Relaxed surfaces of Mn4Pd3Zn (Pmmm)

Miller indices refer to the conventional cell with roughly a = 4.0 Å, b = 3.7 Å, c = 7.9 Å. A slab's termination, or an adsorbate's site, needn't be the most stable one. Unless it was free, the lattice is the bulk crystal's, which may come from another functional.

A (001) slab (8 Mn, 6 Pd and 2 Zn atoms, net moment 0.7 μB), relaxed in r2SCAN with the first 8 atoms held:
16
Lattice="3.706 0 0 0 3.9066 0 0 0 28.4736" pbc="T T F"
Pd 1.853 1.953 11.183
Mn 0 0 11.279
Pd 1.853 0 13.251
Zn 0 1.953 13.251
Mn 0 0 15.223
Pd 1.853 1.953 15.319
Mn 1.853 0 17.292
Mn 0 1.953 17.292
Mn 0 0 7.044
Pd 1.853 1.953 7.345
Mn 1.853 0 9.199
Mn 0 1.953 9.219
Pd 1.853 1.953 19.243
Mn 0 0 19.378
Pd 1.853 0 21.257
Zn 0 1.953 21.281

A (112) slab (40 Mn, 30 Pd and 10 Zn atoms), relaxed in r2SCAN:
80
Lattice="5.3847 0 0 -0.5673 19.4162 0 0 0 23.2879" pbc="T T F"
Mn 1.308 0.702 7.077
Mn 4.006 0.725 7.15
Mn 2.587 3.229 7.114
Mn 5.054 7.91 7.059
Mn 1.024 10.41 7.077
Mn 3.723 10.433 7.15
Mn 2.303 12.937 7.114
Mn 4.771 17.618 7.059
Zn 1.068 5.557 7.217
Pd 2.348 8.036 7.246
Zn 0.785 15.266 7.217
Pd 2.065 17.744 7.246
Pd 5.278 3.094 7.261
Pd 3.757 5.556 7.296
Pd 4.994 12.802 7.261
Pd 3.473 15.265 7.296
Pd 2.711 1.646 9.339
Pd 2.427 11.354 9.339
Mn 0.021 1.707 9.424
Pd 1.311 4.105 9.444
Zn 3.984 4.089 9.442
Mn 2.549 6.488 9.395
Mn 1.096 8.977 9.374
Mn 3.804 8.955 9.363
Mn -0.263 11.415 9.424
Pd 1.027 13.813 9.444
Zn 3.7 13.797 9.442
Mn 2.266 16.196 9.395
Mn 0.813 18.685 9.374
Mn 3.521 18.663 9.363
Pd -0.134 6.581 9.453
Pd -0.418 16.289 9.453
Pd 0.124 0.148 11.599
Mn 2.816 0.238 11.641
Zn 1.417 2.62 11.644
Pd 4.109 2.62 11.644
Mn 0.018 5.002 11.647
Mn 1.275 7.474 11.644
Mn 3.968 7.474 11.644
Pd -0.159 9.856 11.599
Mn 2.532 9.946 11.641
Zn 1.133 12.328 11.644
Pd 3.826 12.328 11.644
Mn -0.265 14.71 11.647
Mn 0.992 17.182 11.644
Mn 3.684 17.182 11.644
Pd 2.71 5.093 11.689
Pd 2.426 14.801 11.689
Pd 1.523 1.135 13.844
Zn 4.235 1.151 13.846
Pd 2.684 8.368 13.835
Pd 1.24 10.843 13.844
Zn 3.951 10.86 13.846
Pd 2.401 18.076 13.835
Mn 2.813 3.533 13.864
Pd 0.124 3.595 13.949
Mn 1.454 5.971 13.914
Mn 4.131 5.994 13.925
Mn 0.001 8.461 13.893
Mn 2.529 13.242 13.864
Pd -0.16 13.303 13.949
Mn 1.17 15.68 13.914
Mn 3.847 15.702 13.925
Mn -0.282 18.169 13.893
Pd 2.941 2.147 16.027
Pd 0.202 6.913 16.041
Pd 4.178 9.392 15.991
Pd 2.658 11.855 16.027
Pd -0.081 16.621 16.041
Pd 3.895 19.1 15.991
Mn 4.213 4.516 16.138
Zn 1.482 9.391 16.071
Mn 3.929 14.224 16.138
Zn 1.199 19.099 16.071
Mn 0.247 2.011 16.174
Mn 1.527 4.538 16.211
Mn 2.881 7.039 16.229
Mn -0.036 11.719 16.174
Mn 1.243 14.246 16.211
Mn 2.597 16.747 16.229

A (100) slab (24 Mn, 18 Pd and 6 Zn atoms), relaxed in r2SCAN with the first 16 atoms held:
48
Lattice="3.706 0 0 0 16.1657 0 0 0 24.0464" pbc="T T F"
Mn 1.853 0 11.047
Mn 0 2.069 11.047
Pd 1.853 4.041 11.047
Mn 0 6.014 11.047
Mn 1.853 8.083 11.047
Mn 0 10.152 11.047
Pd 1.853 12.124 11.047
Mn 0 14.096 11.047
Mn 0 0 13
Pd 1.853 1.973 13
Zn 0 4.041 13
Pd 1.853 6.11 13
Mn 0 8.083 13
Pd 1.853 10.056 13
Zn 0 12.124 13
Pd 1.853 14.192 13
Mn 1.853 0 7.15
Mn 0 2.193 7.098
Mn 0 5.89 7.098
Mn 1.853 8.083 7.15
Mn 0 10.276 7.098
Mn 0 13.972 7.098
Pd 1.853 4.041 7.319
Pd 1.853 12.124 7.319
Mn 0 0 9.034
Mn 0 8.083 9.034
Pd 1.853 1.933 9.088
Pd 1.853 6.15 9.088
Pd 1.853 10.016 9.088
Pd 1.853 14.232 9.088
Zn 0 4.041 9.161
Zn 0 12.124 9.161
Mn 0 2.068 14.943
Pd 1.853 4.041 14.924
Mn 0 6.014 14.943
Mn 0 10.151 14.943
Pd 1.853 12.124 14.924
Mn 0 14.097 14.943
Mn 1.853 0 14.999
Mn 1.853 8.083 14.999
Pd 1.853 1.987 16.797
Pd 1.853 6.096 16.797
Pd 1.853 10.07 16.797
Pd 1.853 14.179 16.797
Zn 0 4.041 16.854
Zn 0 12.124 16.854
Mn 0 0 16.993
Mn 0 8.083 16.993
